Relaxed crystal structures

Ag4SnTe5 (I4/m), relaxed in r2SCAN+rVV10:
{"group": "I4/m", "cell": {"a": 9.3, "c": 5.868}, "sites": [["Ag", "8h", 0.2046, 0.3926, 0], ["Sn", "2a", 0, 0, 0], ["Te", "2b", 0, 0, 0.5], ["Te", "8h", 0.0953, 0.693, 0]]}

Ag4SnTe5 (I-4), relaxed in r2SCAN+rVV10:
{"group": "I-4", "cell": {"a": 9.934, "c": 6.43}, "sites": [["Sn", "2a", 0, 0, 0], ["Ag", "8g", 0.199, 0.4003, 0.0086], ["Te", "2c", 0, 0.5, 0.25], ["Te", "8g", 0.2057, 0.8996, 0.2508]]}
